Relaxed structures: I41md TaAs(001) on P63/mmc VP(10-10)

8 cells of TaAs(001) on 5 of VP(10-10), with [010] along [1-21-3]; the film is strained by +2.0% and +0.8% in the plane and −0.9% along its normal. The learned potential PET-MAD placed the film on the substrate, for up to three pairs of terminations. DFT then relaxed up to 6 Å on each side of the interface, with the rest of the substrate held and the rest of the film rigid, and the same atoms of each slab alone.

The interface (32 As, 50 P, 32 Ta and 50 V atoms), relaxed in r2SCAN+rVV10:
164
Lattice="3.1373 6.1953 0 -12.5491 6.1953 0 0 0 38.4" pbc="T T F"
P -1.572 1.548 7.253
P -10.984 7.743 7.253
P -7.847 7.743 7.253
P -4.709 7.743 7.253
P -1.572 7.743 7.253
V -0.005 0.105 8.318
V -3.141 2.99 8.319
V -0.004 2.99 8.319
V -9.416 6.3 8.318
V -6.279 6.3 8.318
V -3.142 6.3 8.318
V -0.005 6.3 8.318
V -9.415 9.186 8.319
V -6.278 9.186 8.319
V -3.141 9.186 8.319
P -7.845 4.646 9
P -4.708 4.646 9
P -1.57 4.646 9
P 1.567 4.646 9
P -7.845 10.842 9
P -3.137 1.548 10.083
P 0 1.548 10.083
P -9.412 7.743 10.083
P -6.274 7.743 10.083
P -3.137 7.743 10.083
V -4.707 3.119 10.916
V -1.57 3.119 10.916
V 1.567 3.119 10.916
V -10.982 6.171 10.916
V -7.845 6.171 10.916
V -4.708 6.171 10.916
V -1.571 6.171 10.916
V 1.567 6.171 10.916
V -7.845 9.315 10.916
V -4.707 9.315 10.916
P -9.412 4.647 11.819
P -6.275 4.646 11.819
P -3.138 4.646 11.819
P -0.001 4.646 11.819
P -9.412 10.842 11.819
P -1.569 1.549 12.711
P -10.98 7.744 12.711
P -7.843 7.744 12.711
P -4.706 7.744 12.711
P -1.569 7.744 12.711
V 0 0 13.617
V -6.274 3.098 13.617
V -3.137 3.098 13.617
V 0 3.098 13.617
V -9.412 6.195 13.617
V -6.274 6.195 13.617
V -3.137 6.195 13.617
V 0 6.195 13.617
V -9.412 9.293 13.617
V -6.274 9.293 13.617
P -7.843 4.646 14.523
P -4.706 4.646 14.523
P -1.569 4.646 14.523
P 1.569 4.646 14.523
P -7.843 10.842 14.523
P 0.001 1.54 15.424
P -6.243 7.748 15.42
P -3.123 7.735 15.438
P -0.017 7.733 15.433
P -9.393 7.756 15.417
V -1.59 3.066 16.317
V -10.965 6.214 16.31
V -7.801 6.215 16.279
V -4.686 6.2 16.348
V 1.572 6.184 16.329
V -10.958 9.293 16.328
V -7.827 9.312 16.307
V -4.665 9.279 16.344
V -4.702 3.071 16.374
V -1.59 6.191 16.376
P -9.371 4.666 17.139
P -6.256 4.643 17.229
P -0.016 4.629 17.182
P -3.137 4.615 17.263
P -9.395 10.865 17.264
P -7.737 7.785 18.121
P -1.628 1.489 18.173
P -10.934 7.748 18.164
P -4.671 7.743 18.213
P -1.588 7.708 18.282
V -9.286 6.252 18.843
V -0.034 3.028 18.887
V -3.156 3.054 19.049
V -0.016 6.081 19.003
V -6.25 6.209 18.976
V -9.284 9.278 18.982
V -6.24 9.387 18.953
V -6.286 3.123 19.08
V -3.123 6.134 19.093
V -0.068 0.046 19.215
P -7.692 11.007 19.733
P 1.507 4.48 19.828
P -1.509 4.472 19.947
P -7.879 4.712 19.852
P -4.735 4.67 19.856
Ta -1.633 7.034 21.308
Ta -4.864 8.667 21.357
Ta -0.203 2.505 21.522
Ta -9.63 7.068 21.477
Ta -3.25 4.127 21.706
Ta -6.366 5.356 21.669
Ta 1.437 5.66 21.835
Ta -8.089 10.037 21.791
As -7.195 7.737 22.403
As -2.55 1.757 22.463
As -5.618 3.058 22.498
As -11.896 6.361 22.532
As -4.028 6.432 22.489
As -8.845 4.729 22.56
As -0.886 4.825 22.637
As -10.441 9.364 22.563
Ta -4.848 4.757 24.445
Ta -1.747 3.225 24.489
Ta -7.972 6.285 24.453
Ta -0.112 6.36 24.526
Ta -11.126 7.843 24.525
Ta -3.285 7.85 24.495
Ta -6.454 9.353 24.463
Ta -9.572 10.951 24.498
As -0.921 0.902 25.428
As -4.077 2.459 25.436
As -7.213 3.972 25.409
As 0.631 3.989 25.44
As -10.341 5.505 25.422
As -2.497 5.543 25.427
As -5.64 7.054 25.417
As -8.775 8.609 25.416
Ta -2.501 1.656 27.357
Ta -5.638 3.205 27.357
Ta -8.776 4.754 27.357
Ta -0.933 4.754 27.357
Ta -11.913 6.303 27.357
Ta -4.07 6.303 27.357
Ta -7.207 7.851 27.357
Ta -10.344 9.4 27.357
As -0.149 2.43 28.322
As -3.286 3.979 28.322
As -6.423 5.528 28.322
As 1.42 5.528 28.322
As -9.561 7.077 28.322
As -1.717 7.077 28.322
As -4.855 8.626 28.322
As -7.992 10.174 28.322
Ta -0.934 0.882 30.319
Ta -4.072 2.431 30.319
Ta -7.209 3.98 30.319
Ta 0.634 3.98 30.319
Ta -10.346 5.529 30.319
Ta -2.503 5.529 30.319
Ta -5.64 7.077 30.319
Ta -8.777 8.626 30.319
As -1.721 3.205 31.262
As -4.858 4.754 31.262
As -7.996 6.303 31.262
As -0.152 6.303 31.262
As -11.133 7.852 31.262
As -3.29 7.852 31.262
As -6.427 9.4 31.262
As -9.564 10.949 31.262

The strained slab of I41md TaAs(001) alone (32 As and 32 Ta atoms), relaxed in r2SCAN+rVV10:
64
Lattice="3.1373 6.1953 0 -12.5491 6.1953 0 0 0 23.04" pbc="T T F"
As -1.648 3.148 6.707
As -4.785 4.697 6.707
As -7.923 6.246 6.707
As -0.079 6.246 6.707
As -11.06 7.794 6.707
As -3.217 7.794 6.707
As -6.354 9.343 6.707
As -9.491 10.892 6.707
Ta -0.865 0.824 7.764
Ta -4.002 2.373 7.764
Ta -7.139 3.921 7.764
Ta 0.704 3.921 7.764
Ta -10.276 5.47 7.764
Ta -2.433 5.47 7.764
Ta -5.57 7.019 7.764
Ta -8.708 8.568 7.764
Ta -1.645 3.152 9.505
Ta -4.782 4.701 9.505
Ta -7.919 6.25 9.505
Ta -0.076 6.25 9.505
Ta -11.056 7.799 9.505
Ta -3.213 7.799 9.505
Ta -6.35 9.348 9.505
Ta -9.488 10.896 9.505
As -0.861 0.829 10.453
As -3.998 2.378 10.453
As -7.135 3.926 10.453
As 0.708 3.926 10.453
As -10.273 5.475 10.453
As -2.429 5.475 10.453
As -5.567 7.024 10.453
As -8.704 8.573 10.453
Ta -2.43 1.602 12.346
Ta -5.567 3.151 12.346
Ta -8.704 4.7 12.346
Ta -0.861 4.7 12.346
Ta -11.841 6.249 12.346
Ta -3.998 6.249 12.346
Ta -7.135 7.798 12.346
Ta -10.273 9.347 12.346
As -0.077 2.377 13.311
As -3.214 3.925 13.311
As -6.352 5.474 13.311
As 1.491 5.474 13.311
As -9.489 7.023 13.311
As -1.646 7.023 13.311
As -4.783 8.572 13.311
As -7.92 10.121 13.311
Ta -0.863 0.828 15.308
Ta -4 2.377 15.308
Ta -7.137 3.926 15.308
Ta 0.706 3.926 15.308
Ta -10.275 5.475 15.308
Ta -2.431 5.475 15.308
Ta -5.569 7.024 15.308
Ta -8.706 8.573 15.308
As -1.65 3.151 16.251
As -4.787 4.7 16.251
As -7.924 6.249 16.251
As -0.081 6.249 16.251
As -11.061 7.798 16.251
As -3.218 7.798 16.251
As -6.356 9.347 16.251
As -9.493 10.896 16.251
